Relaxed structures: amorphous SiO2/HfO2 with an oxide layer of 50% Al and 50% Te

Each slab has the added oxide between SiO2 below and HfO2 above. Learned potentials melted, quenched and relaxed it. DFT then relaxed only its middle, for up to 12 steps.

A slab (Al4Hf24O110Si24Te4), relaxed in r2SCAN:
166
Lattice="10.5 0 0 0 10.5 0 0 0 29" pbc="T T F"
O 4.412 6.795 5.093
O 7.144 5.593 5.194
O 6.762 8.245 5.232
O 9.366 8.758 5.241
O 7.743 0.365 5.426
O 1.712 7.989 5.423
O 1.966 5.513 5.628
Si 6.051 6.814 5.607
O 9.973 4.476 5.675
Si 2.872 6.86 5.813
Si 7.913 9.271 5.821
O 7.751 3.126 5.971
Si 8.308 4.665 5.997
O 5.55 1.588 6.102
Si 0.274 8.526 6.06
Si 7.18 1.645 6.301
Si 0.908 4.649 6.534
O 0.64 10.018 6.552
O 3.124 0.401 6.653
O 1.903 3.441 7.057
Si 4.538 0.977 7.22
O 5.881 6.712 7.219
O 10.245 7.582 7.26
O 8.402 5.485 7.394
O 3.268 7.054 7.391
Si 1.796 0.036 7.523
O 7.734 9.245 7.47
O 4.245 4.676 7.595
O 7.498 1.3 7.879
O 0.429 5.288 7.967
Si 4.544 6.226 7.977
Si 9.655 6.299 8.045
Si 3.195 3.532 8.069
O 5.365 10.351 8.07
O 4.045 2.17 8.178
O 1.057 1.199 8.417
Si 6.973 10.341 8.428
O 2.264 9.379 8.568
O 2.579 4.202 9.348
O 4.635 6.332 9.584
O 9.278 6.663 9.582
O 7.177 10.061 9.945
Si 0.942 1.297 10.107
Si 2.299 9.105 10.158
O 9.898 1.601 10.516
O 1.749 7.624 10.503
O 1.425 10.365 10.738
O 3.805 9.141 10.789
O 1.815 2.446 10.925
Si 2.236 4.025 10.878
Si 4.77 5.653 11.049
O 6.082 4.731 11.094
Si 8.983 6.803 11.178
O 1.073 5.074 11.261
O 8.005 8.066 11.405
Si 7.413 9.552 11.437
O 3.604 4.624 11.567
O 7.836 2.863 11.675
Si 1.278 6.639 11.725
Si 8.961 1.694 11.846
O 8.41 5.446 11.821
O 4.905 6.965 12.033
O 8.341 0.19 12.088
Si 7.279 4.329 12.104
O 10.288 7.154 12.064
Si 4.611 8.577 12.076
O 5.995 9.418 12.208
O 2.295 6.686 12.93
O 9.841 2.031 13.172
O 3.751 8.891 13.426
O 6.715 4.434 13.658
O 7.497 1.672 14.249
Al 3.06 6.128 14.37
O 1.633 10.295 14.421
O 2.841 4.382 14.51
O 7.549 7.021 14.479
Si 9.084 1.809 14.607
Te 3.459 10.393 14.587
Al 6.409 5.752 14.821
O 4.738 6.434 15.106
Te 7.747 8.794 15.069
O 5.895 9.066 15.321
O 9.677 0.581 15.425
O 10.226 8.369 15.408
O 4.678 2.715 15.507
O 9.041 3.175 15.543
Hf 6.636 2.833 15.602
O 2.045 6.933 15.58
Al 0.441 9.943 15.682
Te 0.265 6.544 15.945
O 3.423 9.374 16.149
Te 3.119 3.649 16.224
O 2.167 2.013 16.28
O 6.825 4.833 16.304
O 0.95 4.632 16.516
Hf 4.766 7.953 16.661
O 7.099 1.433 16.866
Al 10.006 3.738 16.887
O 7.893 8.284 16.875
O 0.97 9.981 17.377
O 0.431 7.079 17.827
O 10.448 2.424 17.933
O 3.345 7.331 17.971
O 9.138 4.721 18.149
O 5.84 6.691 18.092
O 5.457 9.401 18.125
Hf 1.631 1.301 18.236
O 5.854 3.343 18.3
Hf 7.066 5.012 18.405
Hf 1.864 8.532 18.645
Hf 7.036 1.397 18.781
O 3.134 2.449 18.78
Hf 7.246 8.5 18.758
O 2.806 10.323 19.023
O 7.979 10.225 19.207
O 8.152 6.771 19.385
O 8.088 2.788 19.621
Hf 10.068 6.459 19.656
Hf 10.01 3.042 19.832
Hf 4.487 3.353 19.813
O 3.393 4.99 19.788
Hf 4.431 6.615 19.786
Hf 4.497 9.866 19.908
O 5.489 1.26 20.15
O 0.745 1.516 20.173
O 5.972 5.003 20.234
O 0.604 8.1 20.152
O 3.282 8.244 20.249
O 0.437 4.784 20.26
O 5.895 8.298 20.344
O 9.901 3.075 21.93
O 9.9 6.574 21.93
O 9.9 10.074 21.93
O 4.648 3.076 21.955
O 4.647 6.575 21.953
O 4.646 10.075 21.954
O 1.929 3.068 22.14
O 7.175 3.077 22.138
O 1.928 6.57 22.137
O 7.174 6.575 22.139
O 1.929 10.07 22.14
O 7.172 10.076 22.141
Hf 0.815 1.319 22.418
Hf 6.059 1.326 22.436
Hf 0.815 4.819 22.416
Hf 6.059 4.825 22.436
Hf 0.814 8.32 22.416
Hf 6.059 8.324 22.436
Hf 3.395 3.069 23.538
Hf 8.652 3.074 23.518
Hf 3.394 6.569 23.535
Hf 8.652 6.573 23.518
Hf 3.395 10.069 23.537
Hf 8.651 10.074 23.518
O 4.69 1.323 23.91
O 9.942 1.324 23.886
O 4.69 4.823 23.912
O 9.945 4.821 23.886
O 4.69 8.321 23.911
O 9.944 8.325 23.885
O 2.246 1.319 23.958
O 7.503 1.327 23.953
O 2.247 4.819 23.953
O 7.505 4.826 23.954
O 2.247 8.319 23.954
O 7.505 8.324 23.952

A slab (Al4Hf24O110Si24Te4), relaxed in r2SCAN:
166
Lattice="10.5 0 0 0 10.5 0 0 0 29" pbc="T T F"
O 4.008 6.889 5.143
O 0.987 2.714 5.281
O 1.86 5.415 5.269
O 1.375 8.033 5.327
O 0.278 0.039 5.473
O 5.607 4.732 5.513
O 6.736 7.254 5.527
Si 2.464 6.873 5.739
O 9.162 8.438 5.681
Si 5.41 6.345 5.837
O 5.872 1.86 5.864
Si 0.933 4.253 5.902
O 9.908 4.815 6.008
Si 0.179 8.973 5.98
Si 1.073 1.298 6.132
O 6.916 9.828 6.126
Si 6.163 3.413 6.33
O 7.766 3.491 6.349
Si 7.649 8.38 6.318
O 2.594 0.757 6.354
Si 6.219 0.589 6.861
Si 8.824 4.387 7.148
O 1.383 4.031 7.432
O 5.21 6.527 7.435
O 2.664 7.051 7.359
O 4.829 0.07 7.557
O 0.377 8.959 7.578
O 0.527 1.597 7.662
Si 3.307 0.58 7.808
O 5.564 3.476 7.831
O 8.032 5.595 7.828
O 7.77 8.082 7.929
O 7.292 1.156 7.973
Si 3.836 6.4 8.286
O 3.392 2.081 8.431
Si 0.557 3.048 8.411
O 9.531 3.603 8.389
O 3.46 4.846 8.409
Si 4.21 3.451 8.695
O 2.446 10.055 8.771
Si 8.076 6.808 8.859
Si 1.121 9.17 8.983
Si 7.72 1.55 9.459
O 9.513 6.939 9.496
O 1.436 7.743 9.64
O 3.955 7.029 9.752
O 7.432 3.079 9.882
O 9.236 1.321 10.04
O 0.955 3.002 9.964
O 7.033 6.672 10.14
O 0.112 9.793 10.06
O 4.644 3.41 10.255
O 6.784 0.624 10.433
Si 0.291 6.962 10.475
O 0.863 5.467 10.62
Si 9.979 0.307 11.115
Si 0.458 4.004 11.165
Si 7.815 3.514 11.407
Si 3.846 6.89 11.372
Te 6.909 8.106 11.449
O 9.336 4.055 11.469
Si 5.005 4 11.721
O 6.597 4.473 11.847
O 5.085 7.906 11.808
O 4.181 5.394 11.862
O 10.375 7.619 11.873
Si 7.329 0.693 11.966
O 8.684 10.275 12.018
O 0.571 0.769 12.198
O 2.585 7.395 12.186
O 7.699 2.194 12.389
O 1.291 3.666 12.471
O 4.714 2.895 12.837
O 6.17 10.431 12.775
O 3.324 0.229 12.924
Al 1.107 7.569 13.108
O 7.255 7.584 13.212
Si 4.749 10.49 13.584
Hf 1.571 0.423 13.894
Al 1.669 4.581 13.862
O 0.805 6.114 14.064
O 1.133 8.951 14.219
O 4.757 9.045 14.336
O 3.315 4.417 14.435
Al 4.242 2.748 14.525
Al 6.17 8.013 14.561
O 4.971 1.035 14.825
O 10.366 0.96 14.967
O 2.536 2.023 15.09
O 0.707 3.939 15.219
O 5.736 6.592 15.445
O 5.461 3.692 15.634
Te 9.896 5.32 15.789
O 2.818 6.94 15.914
Hf 4.099 5.481 15.956
O 8.2 2.778 16.115
O 6.603 8.89 16.063
O 2.728 9.937 16.123
Hf 1.538 8.327 16.334
Te 9.29 0.602 16.414
Hf 4.705 9.991 16.429
Hf 1.664 2.886 16.728
O 10.413 6.904 16.659
Te 6.816 3.61 17.028
O 7.61 5.356 17.029
O 10.181 9.467 16.95
O 3.066 4.186 17.213
O 10.434 4.367 17.439
Hf 6.393 7.258 17.4
O 0.031 1.54 17.526
O 4.783 1.006 17.639
O 5.108 5.599 17.796
O 4.663 8.446 17.811
O 7.987 7.944 18.311
O 1.579 8.166 18.384
O 2.175 2.263 18.634
Hf 9.843 8.339 18.774
Hf 3.801 4.898 19.271
O 1.92 5.312 19.27
Hf 3.869 1.273 19.381
Hf 0.115 4.857 19.394
Hf 0.654 1.175 19.514
Hf 3.339 8.526 19.48
O 2.248 10.426 19.531
O 9.981 10.059 19.783
O 4.578 3.126 19.882
O 9.987 6.649 19.866
O 4.296 6.73 19.948
O 10.276 2.979 19.964
O 4.664 10.006 19.979
O 3.321 1.342 21.588
O 8.572 1.345 21.577
O 3.321 4.841 21.588
O 8.575 4.847 21.574
O 3.317 8.349 21.589
O 8.571 8.356 21.574
O 0.603 1.346 21.779
O 5.849 1.343 21.782
O 0.604 4.843 21.776
O 5.849 4.846 21.774
O 0.6 8.348 21.781
O 5.847 8.346 21.775
Hf 4.736 3.094 22.068
Hf 9.989 3.094 22.059
Hf 4.735 6.595 22.069
Hf 9.99 6.595 22.057
Hf 4.733 10.095 22.071
Hf 9.987 10.098 22.062
Hf 2.073 1.343 23.174
Hf 7.327 1.344 23.165
Hf 2.072 4.841 23.172
Hf 7.325 4.846 23.159
Hf 2.071 8.345 23.175
Hf 7.324 8.346 23.16
O 3.369 3.091 23.544
O 8.62 3.097 23.53
O 3.37 6.593 23.544
O 8.622 6.598 23.527
O 3.369 10.094 23.55
O 8.62 10.098 23.537
O 0.925 3.095 23.595
O 6.18 3.098 23.59
O 0.927 6.592 23.59
O 6.181 6.597 23.588
O 0.925 10.096 23.595
O 6.179 10.093 23.593

A slab (Al4Hf24O110Si24Te4), relaxed in r2SCAN:
166
Lattice="10.5 0 0 0 10.5 0 0 0 29" pbc="T T F"
O 7.545 0.778 5.035
O 10.329 0.141 5.151
O 1.851 8.677 5.262
O 4.796 1.503 5.378
O 2.276 0.732 5.528
O 6.737 3.185 5.546
O 2.401 5.958 5.48
Si 8.825 0.057 5.763
Si 6.364 1.635 5.792
O 4.416 7.71 5.764
O 8.548 8.969 5.758
Si 2.773 7.508 5.916
Si 1.202 10.078 5.856
O 2.776 3.269 6.038
O 6.147 5.694 5.958
Si 3.366 1.736 6.145
Si 2.027 4.667 6.448
O 0.393 4.509 6.494
Si 6.69 4.343 6.659
O 9.346 6.672 6.699
Si 5.548 6.995 6.72
Si 8.456 7.984 7.024
O 8.212 4.478 7.202
O 6.854 7.806 7.232
O 8.913 0.657 7.295
Si 9.656 5.201 7.31
O 6.475 1.238 7.374
O 0.888 9.844 7.446
O 2.497 7.604 7.515
O 3.584 1.217 7.661
O 5.593 3.934 7.801
O 2.55 5.073 7.936
O 4.798 6.534 8.08
O 9.142 8.653 8.328
Si 7.773 1.135 8.357
Si 3.217 6.475 8.426
Si 0.05 9.358 8.748
O 10.115 5.268 8.857
O 8.294 2.522 9.027
Si 3.899 1.125 9.248
Si 5.364 3.709 9.391
O 7.376 0.221 9.636
O 5.154 2.109 9.603
O 0.892 8.329 9.692
O 10.222 0.087 9.776
O 4.285 10.149 9.86
O 4.037 4.306 10.049
O 2.907 6.6 9.971
O 2.6 1.615 10.114
O 6.7 4.329 10.089
Si 7.936 3.326 10.402
Si 10.411 5.085 10.428
O 1.437 4.6 10.775
Si 2.966 5.205 10.831
O 9.28 4.037 10.968
Si 7.271 0.662 11.213
O 10.234 6.492 11.19
Si 0.641 7.834 11.235
Si 10.135 0.005 11.405
O 7.274 2.273 11.432
Si 4.51 9.877 11.48
Si 2.345 1.439 11.718
O 10.306 9.005 11.948
O 5.997 10.431 11.863
O 8.663 0.321 11.96
O 0.787 0.991 11.988
O 4.391 8.352 11.999
O 3.373 0.283 12.227
O 3.592 5.717 12.217
O 1.907 7.669 12.184
O 2.548 2.819 12.542
Si 3.382 7.273 12.727
Te 1.075 3.413 13.779
O 3.484 7.22 14.312
O 1.667 5.069 14.363
O 1.865 2.341 15.077
Te 9.362 9.819 15.342
O 9.942 2.788 15.366
Al 2.774 6.035 15.374
O 0.383 8.715 15.57
O 4.596 2.398 15.744
O 8.023 8.743 15.795
Te 4.572 0.638 16.379
O 3.597 4.914 16.414
Te 8.598 3.583 16.503
O 9.202 5.332 16.56
Hf 0.84 1.93 16.829
O 2.137 6.852 16.836
O 2.381 0.561 16.913
O 9.879 0.348 17.016
O 6.393 0.651 16.96
Al 3.842 3.294 17.071
Al 0.947 8.116 17.088
O 2.169 3.209 17.862
O 9.915 3.208 17.853
O 4.262 1.638 18.146
O 10.388 7.324 18.215
Hf 2.875 5.602 18.388
O 1.323 9.224 18.445
O 4.609 4.169 18.513
O 7.653 4.17 18.511
O 4.611 6.79 18.473
O 7.783 6.689 18.615
Hf 9.549 5.55 18.673
O 8.113 9.445 18.654
O 4.524 9.687 18.668
Al 9.651 0.084 18.879
Hf 6.544 0.193 18.918
Hf 2.645 0.255 18.968
O 0.665 1.26 19.031
O 0.986 5.09 19.018
Hf 6.153 5.639 19.041
O 8.393 1.299 19.269
Hf 1.149 3.202 19.906
O 2.614 7.046 19.885
Hf 4.414 8.175 20.045
Hf 4.428 2.875 20.128
Hf 7.862 2.966 20.133
Hf 0.812 7.998 20.08
Hf 7.987 8.052 20.112
O 6.117 1.761 20.159
O 2.766 1.778 20.32
O 9.864 9.546 20.436
O 9.687 3.945 20.457
O 2.857 4.297 20.491
O 9.637 6.816 20.476
O 6.144 6.995 20.499
O 6.183 4.27 20.598
O 2.726 9.474 20.594
O 6.274 9.467 20.555
O 0.981 3.092 22.211
O 4.483 3.091 22.209
O 7.985 3.094 22.207
O 0.975 8.343 22.204
O 4.484 8.342 22.204
O 7.994 8.344 22.204
O 0.982 0.37 22.398
O 4.483 0.367 22.4
O 7.985 0.37 22.395
O 0.98 5.618 22.4
O 4.481 5.616 22.401
O 7.982 5.619 22.396
Hf 2.729 4.502 22.694
Hf 6.232 4.503 22.691
Hf 9.73 4.501 22.692
Hf 2.73 9.756 22.687
Hf 6.235 9.755 22.686
Hf 9.733 9.751 22.689
Hf 0.982 1.836 23.793
Hf 4.483 1.839 23.791
Hf 7.985 1.837 23.789
Hf 0.979 7.09 23.788
Hf 4.482 7.089 23.787
Hf 7.984 7.089 23.787
O 2.732 0.69 24.215
O 6.234 0.69 24.214
O 9.732 0.686 24.216
O 2.732 3.132 24.166
O 6.234 3.131 24.162
O 9.728 3.129 24.165
O 2.73 5.943 24.216
O 6.232 5.941 24.214
O 9.729 5.938 24.216
O 2.728 8.382 24.155
O 6.235 8.382 24.155
O 9.733 8.381 24.167

A slab (Al4Hf24O110Si24Te4), relaxed in r2SCAN:
166
Lattice="10.5 0 0 0 10.5 0 0 0 29" pbc="T T F"
O 3.939 5.173 5.144
O 6.318 6.711 5.121
O 8.316 8.392 5.299
O 9.181 1.003 5.441
O 1.421 1.264 5.375
O 1.202 4.577 5.439
O 3.978 0.631 5.575
O 8.992 4.563 5.637
O 10.44 6.802 5.647
O 5.67 9.144 5.607
O 0.269 9.429 5.575
O 6.534 1.057 5.8
Si 5.37 5.598 5.812
Si 6.825 8.054 5.882
Si 0.126 0.5 5.958
O 6.305 4.277 5.969
Si 2.709 4.539 6.031
Si 9.786 8.22 6.005
Si 10.389 5.257 6.12
Si 5.329 0.082 6.25
Si 2.78 1.459 6.244
O 3.137 3.019 6.329
Si 7.97 1.132 6.522
Si 7.769 4.099 6.627
O 8.038 2.604 7.157
O 4.993 6.322 7.213
O 2.613 5.385 7.416
O 7.034 8.044 7.511
O 0.086 0.824 7.571
O 9.595 8.329 7.621
O 8.042 10.459 7.634
O 2.591 0.856 7.745
O 10.423 5.112 7.754
O 5.168 0.045 7.873
O 7.86 4.992 7.977
Si 8.206 8.943 8.2
Si 3.793 6.082 8.256
Si 1.27 0.757 8.672
Si 9.235 4.966 8.846
O 3.117 7.482 8.876
O 1.51 9.72 9.216
Si 4.968 0.342 9.427
O 4.328 5.269 9.533
O 9.402 3.604 9.734
Si 2.714 8.767 9.803
O 8.092 8.849 9.777
O 1.175 1.768 9.898
O 4.3 1.761 9.897
O 9.069 6.156 9.921
O 6.477 0.449 10.022
O 4.065 9.648 10.024
O 6.549 5.784 10.88
Si 4.977 5.357 11.03
Si 8.1 5.98 11.226
Si 9.178 3.249 11.311
O 2.145 8.422 11.311
Si 8.547 8.891 11.309
Si 4.397 2.339 11.426
O 10.103 9.181 11.356
Si 6.938 0.902 11.503
Si 1.372 1.801 11.519
O 8.055 2.091 11.481
O 4.982 3.82 11.546
O 2.831 2.411 11.934
O 0.106 2.756 11.98
O 8.678 4.653 12.01
O 4.154 6.276 12.031
O 8.263 7.417 11.982
O 7.707 10.067 12.104
O 1.344 0.347 12.176
O 5.538 1.409 12.201
Si 1.001 9.255 12.168
O 5.421 8.572 12.804
Al 4.134 7.413 13.399
O 0.827 8.664 13.625
Te 1.708 4.898 13.777
Te 6.747 8.306 14.103
O 2.572 6.562 14.153
O 3.457 8.784 14.542
O 5.473 6.84 14.577
O 0.112 5.296 14.661
Al 1.854 8.088 14.897
O 2.636 3.936 15.017
O 6.204 9.791 15.21
O 4.087 1.096 15.393
Al 4.39 9.919 15.56
O 7.787 4.942 15.701
O 9.128 10.427 15.725
O 5.303 4.172 15.786
O 1.429 1.615 15.95
Al 9.517 4.967 16.013
O 7.226 7.693 16.25
Hf 3.128 2.436 16.39
Hf 6.066 6.082 16.418
O 1.238 7.802 16.455
Te 6.715 3.226 16.565
Hf 10.227 1.225 16.759
O 9.898 3.392 16.753
Hf 7.756 9.608 16.9
O 4.38 9.242 17.158
O 10.071 5.807 17.48
O 5.26 2.316 17.554
O 4.503 6.281 17.627
O 8.212 1.022 17.821
O 2.358 3.88 17.922
O 0.613 10.2 17.885
O 6.788 4.61 17.98
O 9.101 8.555 17.969
Hf 0.502 7.611 18.231
O 3.08 1.286 18.328
Hf 0.418 4.2 18.452
O 6.628 9.26 18.693
O 0.144 2.084 18.762
Hf 4.607 8.698 18.978
O 2.406 8.844 19.038
Hf 3.456 5.373 19.061
O 1.567 5.985 19.071
Te 1.812 0.172 19.255
Hf 5.028 1.874 19.471
Hf 8.772 1.728 19.563
O 6.935 2.659 19.679
O 7.173 6.671 19.692
Hf 8.194 8.435 19.789
O 9.236 3.868 19.919
O 4.325 3.656 20.024
Hf 7.323 4.797 20.003
O 4.266 6.949 20.079
O 9.781 7.247 20.067
O 4.509 10.467 20.053
O 9.116 10.379 20.172
O 0.593 1.71 21.734
O 5.844 1.711 21.736
O 0.594 5.22 21.731
O 5.844 5.216 21.735
O 0.596 8.718 21.733
O 5.844 8.717 21.735
O 3.316 1.721 21.929
O 8.566 1.722 21.929
O 3.317 5.22 21.93
O 8.565 5.22 21.928
O 3.316 8.719 21.928
O 8.568 8.719 21.929
Hf 4.431 3.471 22.222
Hf 9.68 3.472 22.218
Hf 4.432 6.971 22.219
Hf 9.682 6.97 22.216
Hf 4.432 10.47 22.218
Hf 9.682 10.47 22.216
Hf 1.846 1.717 23.318
Hf 7.096 1.718 23.32
Hf 1.845 5.219 23.317
Hf 7.097 5.219 23.32
Hf 1.846 8.719 23.318
Hf 7.098 8.718 23.319
O 0.553 3.471 23.687
O 2.994 3.469 23.745
O 5.803 3.469 23.693
O 8.244 3.471 23.745
O 0.552 6.971 23.69
O 2.994 6.969 23.743
O 5.803 6.973 23.691
O 8.245 6.968 23.744
O 0.553 10.47 23.69
O 2.993 10.469 23.742
O 5.804 10.47 23.691
O 8.245 10.469 23.742

A slab (Al4Hf24O110Si24Te4), relaxed in r2SCAN:
166
Lattice="10.5 0 0 0 10.5 0 0 0 30" pbc="T T F"
O 1.486 5.811 5.492
O 2.027 2.975 5.748
O 1.448 0.438 5.786
O 0.643 8.482 5.848
O 9.312 0.175 6.167
O 3.98 1.221 6.163
O 10.128 4.132 6.245
Si 1.259 4.335 6.205
O 6.756 0.891 6.329
Si 1.515 7.2 6.401
O 5.111 9.277 6.41
Si 0.287 9.986 6.408
Si 2.407 1.551 6.482
O 3.102 7.544 6.615
Si 5.26 0.381 6.734
Si 8.188 0.898 7.141
Si 4.492 8.036 7.293
O 7.865 5.227 7.422
O 8.543 2.497 7.468
Si 9.067 4.085 7.5
O 5.612 6.841 7.488
O 1.867 4.511 7.708
O 0.76 6.857 7.807
O 0.387 9.993 8.031
O 2.063 1.444 8.112
O 5.217 0.581 8.335
Si 6.961 6.324 8.287
O 8.077 10.421 8.486
Si 0.943 5.465 8.628
O 7.754 7.709 8.72
O 4.125 8.691 8.75
O 10.018 4.666 8.751
Si 0.948 0.635 9.032
Si 4.861 9.972 9.443
O 10.362 1.732 9.494
Si 7.729 9.168 9.45
O 6.668 5.417 9.661
O 1.601 5.907 10
O 6.241 9.39 10.077
O 8.245 3.262 10.275
O 1.458 10.217 10.274
O 4.098 0.295 10.589
Si 9.567 2.426 10.739
O 8.787 9.22 10.662
Si 7.254 4.439 10.853
O 2.426 2.363 11.295
O 0.078 3.395 11.544
Si 1.413 6.317 11.546
O 9.099 1.198 11.672
O 6.072 3.679 11.698
O 2.009 7.882 11.717
Si 1.521 9.46 11.713
Si 3.386 1.141 11.773
O 8.064 5.314 11.911
O 10.385 6.456 11.978
Si 9.112 10.116 11.982
Si 1.547 3.411 12.255
O 2.06 4.987 12.26
O 0.099 9.616 12.455
O 2.594 10.399 12.554
O 4.486 1.822 12.733
Si 9.198 5.867 12.923
Si 5.46 3.104 13.085
O 8.073 9.882 13.159
O 1.624 2.788 13.72
O 3.978 6.774 13.678
O 8.56 7.062 13.743
Te 4.624 8.535 13.714
O 4.696 4.294 13.899
O 9.758 4.767 13.95
O 6.379 2.423 14.237
Al 7.917 8.544 14.194
O 6.221 8.286 14.577
Si 3.993 5.506 14.772
O 2.517 5.038 15.148
Al 2.147 3.337 15.287
O 3.793 9.114 15.294
Al 9.999 4.652 15.63
O 8.707 8.827 15.767
Hf 5.366 2.074 15.915
O 3.45 2.357 15.939
Te 1.982 9.73 15.956
O 4.742 5.95 16.096
O 0.73 3.517 16.329
O 1.453 7.984 16.268
O 8.834 3.582 16.525
O 7.385 5.693 16.546
O 10.06 6.131 16.612
O 5.779 0.355 16.73
Te 8.958 0.193 16.797
Hf 8.291 7.353 17.119
O 6.215 3.307 17.161
Si 7.509 4.256 17.227
O 0.245 10.281 17.234
O 6.265 7.825 17.59
O 2.811 10.074 17.589
Al 4.894 6.583 17.698
Hf 1.06 6.88 17.938
O 8.123 9.592 18.092
Hf 10.251 3.271 18.195
O 9.079 1.539 18.307
O 3.201 6.972 18.322
Hf 6.023 9.705 18.319
O 1.469 2.108 18.625
O 9.547 7.517 18.646
O 8.09 4.362 18.761
O 0.849 4.953 18.824
O 5.521 5.593 18.986
Hf 1.743 0.119 19.27
Te 3.174 3.16 19.265
O 1.301 8.404 19.339
O 6.625 0.752 19.576
O 3.71 1.339 19.601
O 4.812 8.949 19.641
O 10.426 10.457 20.147
Hf 6.721 4.792 20.25
Hf 3.188 7.947 20.235
Hf 8.745 1.179 20.319
O 9.979 3.088 20.256
O 4.957 3.373 20.346
Hf 9.737 8.417 20.473
Hf 5.434 1.562 20.873
O 2.237 3.315 20.877
Hf 0.514 4.807 20.866
O 10.366 6.592 20.939
O 2.584 9.841 20.924
O 7.347 2.729 20.994
O 2.475 6.246 20.987
O 7.586 6.345 20.972
O 8.172 9.797 20.968
O 3.954 1.158 22.575
O 9.2 1.168 22.563
O 3.958 4.661 22.573
O 9.202 4.665 22.567
O 3.958 8.153 22.578
O 9.205 8.162 22.567
O 1.427 1.153 22.759
O 6.673 1.168 22.767
O 1.427 4.653 22.761
O 6.675 4.67 22.772
O 1.431 8.152 22.766
O 6.676 8.165 22.77
Hf 7.788 9.917 23.05
Hf 2.543 2.905 23.052
Hf 7.789 2.918 23.052
Hf 2.545 6.401 23.056
Hf 7.791 6.417 23.056
Hf 2.543 9.904 23.057
Hf 10.453 1.156 24.147
Hf 5.205 1.163 24.16
Hf 5.204 4.663 24.163
Hf 10.455 4.654 24.15
Hf 5.206 8.161 24.165
Hf 10.456 8.154 24.151
O 3.91 2.913 24.529
O 9.161 2.913 24.523
O 3.908 6.405 24.538
O 9.159 6.412 24.529
O 3.907 9.91 24.536
O 9.158 9.917 24.521
O 1.103 2.902 24.574
O 6.353 2.915 24.582
O 1.1 6.401 24.575
O 6.353 6.417 24.588
O 1.098 9.903 24.574
O 6.35 9.915 24.58
